Relaxed structures: RbKN4

Films of RbKN4 with (010) faces were cut to different thicknesses. Each has the bulk's composition, and bare surfaces. Indices refer to the conventional cell of the ordered crystal (C2/m). The in-plane lattice was held at the bulk's, and all atoms relaxed.

RbKN4 (C2/m), relaxed in PBEsol:
{"group": "C2/m", "cell": {"a": 7.698, "b": 4.428, "c": 7.735, "beta": 119.32}, "sites": [["K", "2d", 0, 0.5, 0.5], ["N", "4i", 0.1973, 0, 0.7752], ["N", "4i", 0.2151, 0.5, 0.3126], ["Rb", "2a", 0, 0, 0]]}

The (010) surface of RbKN4 (C2/m), 4.4 Å film, relaxed in r2SCAN:
12
Lattice="7.7821 -0.0377 0 -3.8446 6.7133 0 0 0 15.2212" pbc="T T F"
Rb -1.922 3.357 6.402
N 1.481 1.204 6.536
N 0.485 1.797 6.472
N 3.452 4.878 6.472
N 2.457 5.472 6.536
K 3.891 -0.019 6.865
K 1.969 3.338 8.356
N 5.374 1.522 8.749
N 4.379 2.115 8.685
N -0.442 4.56 8.685
N -1.437 5.154 8.749
Rb 0 0 8.819

The (010) surface of RbKN4 (C2/m), 4.4 Å film, relaxed in PBEsol:
12
Lattice="7.7334 0.009 0 -3.7803 6.7064 0 0 0 15.2212" pbc="T T F"
Rb -1.89 3.353 6.447
N 0.491 1.831 6.503
N 3.462 4.885 6.503
N 1.493 1.237 6.559
N 2.46 5.479 6.559
K 3.867 0.005 6.86
K 1.977 3.358 8.361
N 5.352 1.532 8.719
N 4.35 2.126 8.662
N -0.397 4.59 8.662
N -1.399 5.184 8.719
Rb 0 0 8.774

The (010) surface of RbKN4 (C2/m), 6.7 Å film, relaxed in r2SCAN:
18
Lattice="7.7821 -0.0377 0 -3.8446 6.7133 0 0 0 17.4423" pbc="T T F"
N 0.618 2.019 6.441
N 3.32 4.657 6.441
N 1.61 1.445 6.458
N 2.328 5.23 6.458
Rb -1.922 3.357 6.574
K 3.891 -0.019 6.759
Rb 0 0 8.721
N 5.33 1.366 8.721
N 4.299 1.968 8.721
K 1.969 3.338 8.721
N -0.362 4.708 8.721
N -1.392 5.31 8.721
K 3.891 -0.019 10.683
Rb -1.922 3.357 10.868
N 1.61 1.445 10.985
N 0.618 2.019 11.001
N 3.32 4.657 11.001
N 2.328 5.23 10.985

The (010) surface of RbKN4 (C2/m), 6.7 Å film, relaxed in PBEsol:
18
Lattice="7.7334 0.009 0 -3.7803 6.7064 0 0 0 17.4423" pbc="T T F"
N 1.606 1.443 6.504
N 0.61 2.02 6.49
N 3.344 4.695 6.49
N 2.347 5.272 6.504
Rb -1.89 3.353 6.623
K 3.867 0.005 6.792
Rb 0 0 8.721
N 5.311 1.397 8.721
N 4.277 2.001 8.721
K 1.977 3.358 8.721
N -0.324 4.715 8.721
N -1.358 5.318 8.721
K 3.867 0.005 10.65
Rb -1.89 3.353 10.819
N 1.606 1.443 10.938
N 2.347 5.272 10.938
N 0.61 2.02 10.952
N 3.344 4.695 10.952

The (010) surface of RbKN4 (C2/m), 8.9 Å film, relaxed in r2SCAN:
24
Lattice="7.7821 -0.0377 0 -3.8446 6.7133 0 0 0 19.6635" pbc="T T F"
N 1.647 1.515 6.439
N 0.651 2.084 6.429
N 3.286 4.591 6.429
N 2.29 5.161 6.439
Rb -1.922 3.357 6.543
K 3.891 -0.019 6.701
Rb 0 0 8.689
N 5.308 1.351 8.694
N 4.292 1.943 8.709
N -0.354 4.733 8.709
N -1.371 5.325 8.694
K 1.969 3.338 8.778
K 3.891 -0.019 10.885
N 1.568 1.376 10.955
N 0.552 1.968 10.969
Rb -1.922 3.357 10.974
N 3.386 4.708 10.969
N 2.37 5.299 10.955
K 1.969 3.338 12.963
Rb 0 0 13.12
N 5.209 1.235 13.235
N 4.213 1.804 13.224
N -0.275 4.871 13.224
N -1.271 5.441 13.235

The (010) surface of RbKN4 (C2/m), 8.9 Å film, relaxed in PBEsol:
24
Lattice="7.7334 0.009 0 -3.7803 6.7064 0 0 0 19.6635" pbc="T T F"
N 1.643 1.511 6.499
N 0.642 2.085 6.49
N 3.311 4.631 6.49
N 2.31 5.204 6.499
Rb -1.89 3.353 6.602
K 3.867 0.005 6.752
Rb 0 0 8.71
N 5.293 1.387 8.708
N 4.273 1.981 8.722
N -0.32 4.734 8.722
N -1.34 5.329 8.708
K 1.977 3.358 8.793
K 3.867 0.005 10.871
N 1.571 1.381 10.942
N 2.383 5.334 10.942
N 0.55 1.975 10.955
Rb -1.89 3.353 10.953
N 3.403 4.74 10.955
K 1.977 3.358 12.911
Rb 0 0 13.062
N 5.201 1.277 13.174
N 4.201 1.851 13.165
N -0.247 4.864 13.165
N -1.248 5.438 13.174
